Relaxed surfaces of TiMn6Ge6 (P6/mmm)

Miller indices refer to the conventional cell with roughly a = 5.1 Å, c = 8.1 Å. A slab's termination, or an adsorbate's site, needn't be the most stable one. Unless it was free, the lattice is the bulk crystal's, which may come from another functional.

A (0001) slab (6 Ge, 6 Mn and 1 Ti atoms, net moment 13.7 μB), relaxed in RPBE with the first 6 atoms held:
13
Lattice="5.1338 0 0 -2.5669 4.446 0 0 0 21.479" pbc="T T F"
Ge 2.567 1.482 6.032
Ge 0 2.964 6.032
Ge 0 0 7.62
Mn 2.567 0 8.15
Mn -1.283 2.223 8.15
Mn 1.283 2.223 8.15
Ti 0 0 10.246
Ge 2.567 1.482 10.186
Ge 0 2.964 10.186
Mn 2.567 0 12.263
Mn -1.283 2.223 12.263
Mn 1.283 2.223 12.263
Ge 0 0 12.93

A (0001) slab (6 Ge, 6 Mn and 1 Ti atoms, net moment 13.7 μB), relaxed in RPBE with the first 7 atoms held:
13
Lattice="5.1338 0 0 -2.5669 4.446 0 0 0 21.479" pbc="T T F"
Ge 0 0 6.087
Mn 2.567 0 6.725
Mn -1.283 2.223 6.725
Mn 1.283 2.223 6.725
Ti 0 0 8.796
Ge 2.567 1.482 8.796
Ge 0 2.964 8.796
Mn 2.567 0 10.85
Mn -1.283 2.223 10.85
Mn 1.283 2.223 10.85
Ge 0 0 11.359
Ge 2.567 1.482 12.969
Ge 0 2.964 12.969

A (0001) slab with N added as an adsorbate (6 Ge, 6 Mn, 1 N and 1 Ti atoms, net moment 10.8 μB), relaxed in RPBE with the first 6 atoms held:
14
Lattice="5.1338 0 0 -2.5669 4.446 0 0 0 21.479" pbc="T T F"
Ge 2.567 1.482 6.032
Ge 0 2.964 6.032
Ge 0 0 7.62
Mn 2.567 0 8.15
Mn -1.283 2.223 8.15
Mn 1.283 2.223 8.15
Ti 0 0 10.203
Ge 2.567 1.482 10.184
Ge 0 2.964 10.201
Mn 2.567 0.014 12.287
Mn 1.296 2.216 12.287
Mn 3.838 2.216 12.287
Ge 0 0 12.825
N 2.567 1.482 13.367

A (0001) slab with O added as an adsorbate (6 Ge, 6 Mn, 1 O and 1 Ti atoms, net moment 10.8 μB), relaxed in RPBE with the first 6 atoms held:
14
Lattice="5.1338 0 0 -2.5669 4.446 0 0 0 21.479" pbc="T T F"
Ge 2.567 1.482 6.032
Ge 0 2.964 6.032
Ge 0 0 7.62
Mn 2.567 0 8.15
Mn -1.283 2.223 8.15
Mn 1.283 2.223 8.15
Ge 2.567 1.481 10.197
Ge 0 2.964 10.177
Ti 2.567 4.445 10.229
Mn -1.271 2.227 12.26
Mn 1.271 2.227 12.26
Mn 0 4.431 12.261
Ge 2.567 4.441 12.869
O 0 2.962 13.423
